Relaxed surfaces of CaPb5 (Cmmm)

Miller indices refer to the conventional cell with roughly a = 7.0 Å, b = 21.0 Å, c = 5.0 Å. A slab's termination, or an adsorbate's site, needn't be the most stable one. Unless it was free, the lattice is the bulk crystal's, which may come from another functional.

A (201) slab (8 Ca and 40 Pb atoms), relaxed in r2SCAN:
48
Lattice="12.1014 0 0 6.0507 10.5389 0 0 0 23.6066" pbc="T T F"
Pb 2.1 0 7.44
Pb 8.102 0 7.523
Pb 5.064 1.715 7.527
Pb 11.114 8.824 7.527
Pb 11.107 1.776 7.595
Ca 2.082 3.529 7.647
Pb 8.224 3.505 7.561
Pb 11.155 5.189 7.559
Pb 5.104 5.35 7.559
Ca 8.133 7.009 7.647
Pb 14.275 7.034 7.561
Pb 5.057 8.763 7.595
Pb 7.068 1.772 10.217
Pb 7.054 5.153 10.248
Pb 13.105 5.386 10.248
Pb 13.119 8.767 10.217
Pb 4.032 0 10.251
Pb 10.184 0 10.283
Pb 0.984 1.64 10.293
Pb 4.152 3.498 10.26
Pb 10.203 7.041 10.26
Pb 7.034 8.899 10.293
Ca 10.133 3.55 10.53
Ca 4.083 6.989 10.53
Ca 6.083 3.55 13.077
Ca 12.134 6.989 13.077
Pb 6.033 0 13.323
Pb 3.131 1.64 13.314
Pb 12.064 3.498 13.347
Pb 6.013 7.041 13.347
Pb 9.182 8.899 13.314
Pb 0.083 0 13.355
Pb 9.148 1.772 13.39
Pb 9.162 5.153 13.359
Pb 3.111 5.386 13.359
Pb 15.199 8.767 13.39
Pb 5.109 1.776 16.012
Ca 2.033 3.529 15.96
Pb 7.992 3.505 16.046
Pb 5.061 5.189 16.048
Pb 11.112 5.35 16.048
Ca 8.083 7.009 15.96
Pb 14.043 7.034 16.046
Pb 11.16 8.763 16.012
Pb 8.114 0 16.083
Pb 11.153 1.715 16.08
Pb 5.102 8.824 16.08
Pb 2.015 0 16.167

A (061) slab (8 Ca and 40 Pb atoms), relaxed in r2SCAN:
48
Lattice="7.0148 0 0 3.5074 18.1617 0 0 0 23.6489" pbc="T T F"
Pb 3.512 4.073 7.444
Pb 1.802 7.034 7.47
Pb 5.216 7.046 7.481
Pb 6.973 10.166 7.46
Pb 3.446 10.321 7.517
Pb 1.753 1.005 7.623
Pb 5.24 1.001 7.623
Ca 7.011 3.979 7.643
Pb 5.283 13.18 7.566
Pb 8.687 13.191 7.562
Pb 3.495 16.217 7.588
Ca 6.998 16.201 7.703
Pb 5.281 9.037 10.1
Pb 8.712 9.034 10.089
Pb 3.471 5.999 10.191
Pb 5.172 2.988 10.349
Pb 6.973 6.107 10.286
Pb 3.48 12.206 10.28
Pb 5.157 15.109 10.303
Pb 8.85 15.115 10.306
Pb 3.493 0.162 10.373
Pb 1.829 2.982 10.358
Ca 7.002 12.14 10.495
Ca 10.509 18.113 10.574
Ca 7.028 8.264 13.075
Ca 3.521 14.237 13.154
Pb 1.843 5.228 13.3
Pb 5.186 5.234 13.291
Pb 3.522 8.053 13.276
Pb 5.365 11.268 13.345
Pb 8.687 11.262 13.343
Pb 7.056 2.109 13.363
Pb 7.042 14.171 13.369
Pb 3.544 2.217 13.458
Pb 5.241 17.34 13.549
Pb 8.825 17.344 13.56
Ca 3.524 10.176 15.946
Ca 7.019 4.237 16.006
Pb 1.775 7.215 16.026
Pb 5.261 7.211 16.026
Pb 7.027 10.16 16.061
Pb 5.24 13.197 16.082
Pb 8.85 13.186 16.087
Pb 7.076 16.056 16.132
Pb 1.798 1.169 16.168
Pb 5.213 1.182 16.179
Pb 3.503 4.142 16.205
Pb 3.549 16.211 16.189

A (010) slab (2 Ca and 10 Pb atoms), relaxed in r2SCAN with the first 4 atoms held:
12
Lattice="4.9304 0 0 0 7.0148 0 0 0 23.8062" pbc="T T F"
Pb 0 0 11.02
Ca 0 3.507 11.051
Pb 2.465 1.754 12.779
Pb 2.465 5.261 12.779
Pb 0 3.507 7.517
Pb 0 0 7.823
Pb 2.465 1.89 9.156
Pb 2.465 5.125 9.156
Ca 0 0 14.475
Pb 0 3.507 14.608
Pb 2.465 1.928 16.131
Pb 2.465 5.087 16.131

A (041) slab (12 Ca and 60 Pb atoms), relaxed in r2SCAN:
72
Lattice="7.0148 0 0 0 28.8654 0 0 0 25.8206" pbc="T T F"
Pb 1.814 2.12 7.716
Pb 5.201 2.12 7.716
Pb 0 28.291 8.066
Ca 3.507 28.03 8.215
Pb 3.507 13.47 8.358
Ca 0 13.687 8.547
Pb 1.795 25.048 8.678
Pb 5.219 25.048 8.678
Pb 1.8 10.751 8.935
Pb 5.214 10.751 8.935
Pb 0 22.082 9.209
Pb 3.507 22.11 9.205
Pb 0 7.604 9.292
Pb 3.507 7.655 9.276
Pb 1.789 4.659 9.771
Pb 5.226 4.659 9.771
Pb 1.772 19.131 9.876
Pb 5.243 19.131 9.876
Pb 3.507 1.794 10.502
Pb 0 16.343 10.529
Ca 3.507 16.177 10.604
Ca 0 1.707 10.773
Pb 1.661 27.558 10.949
Pb 5.354 27.558 10.949
Pb 1.815 13.253 11.247
Pb 5.2 13.253 11.247
Pb 0 24.684 11.455
Ca 3.507 24.666 11.693
Pb 3.507 10.234 11.765
Ca 0 10.345 11.897
Pb 1.75 7.296 12.082
Pb 5.264 7.296 12.082
Pb 1.748 21.597 12.063
Pb 5.267 21.597 12.063
Pb 0 4.327 12.91
Pb 3.507 4.327 12.91
Pb 0 18.76 12.91
Pb 3.507 18.76 12.91
Pb 1.75 1.358 13.739
Pb 5.264 1.358 13.739
Pb 1.748 15.922 13.758
Pb 5.267 15.922 13.758
Ca 0 27.175 13.924
Ca 3.507 12.853 14.127
Pb 3.507 27.285 14.056
Pb 0 12.836 14.366
Pb 1.815 24.267 14.574
Pb 5.2 24.267 14.574
Pb 1.661 9.961 14.871
Pb 5.354 9.961 14.871
Ca 0 6.947 15.048
Ca 3.507 21.342 15.217
Pb 3.507 6.86 15.319
Pb 0 21.177 15.292
Pb 1.772 18.389 15.945
Pb 5.243 18.389 15.945
Pb 1.789 3.995 16.05
Pb 5.226 3.995 16.05
Pb 0 1.05 16.529
Pb 3.507 0.999 16.545
Pb 0 15.438 16.612
Pb 3.507 15.409 16.616
Pb 1.8 26.768 16.885
Pb 5.214 26.768 16.885
Pb 1.795 12.471 17.143
Pb 5.219 12.471 17.143
Ca 0 23.833 17.274
Pb 3.507 24.049 17.462
Ca 3.507 9.489 17.606
Pb 0 9.228 17.755
Pb 1.814 6.534 18.104
Pb 5.201 6.534 18.104
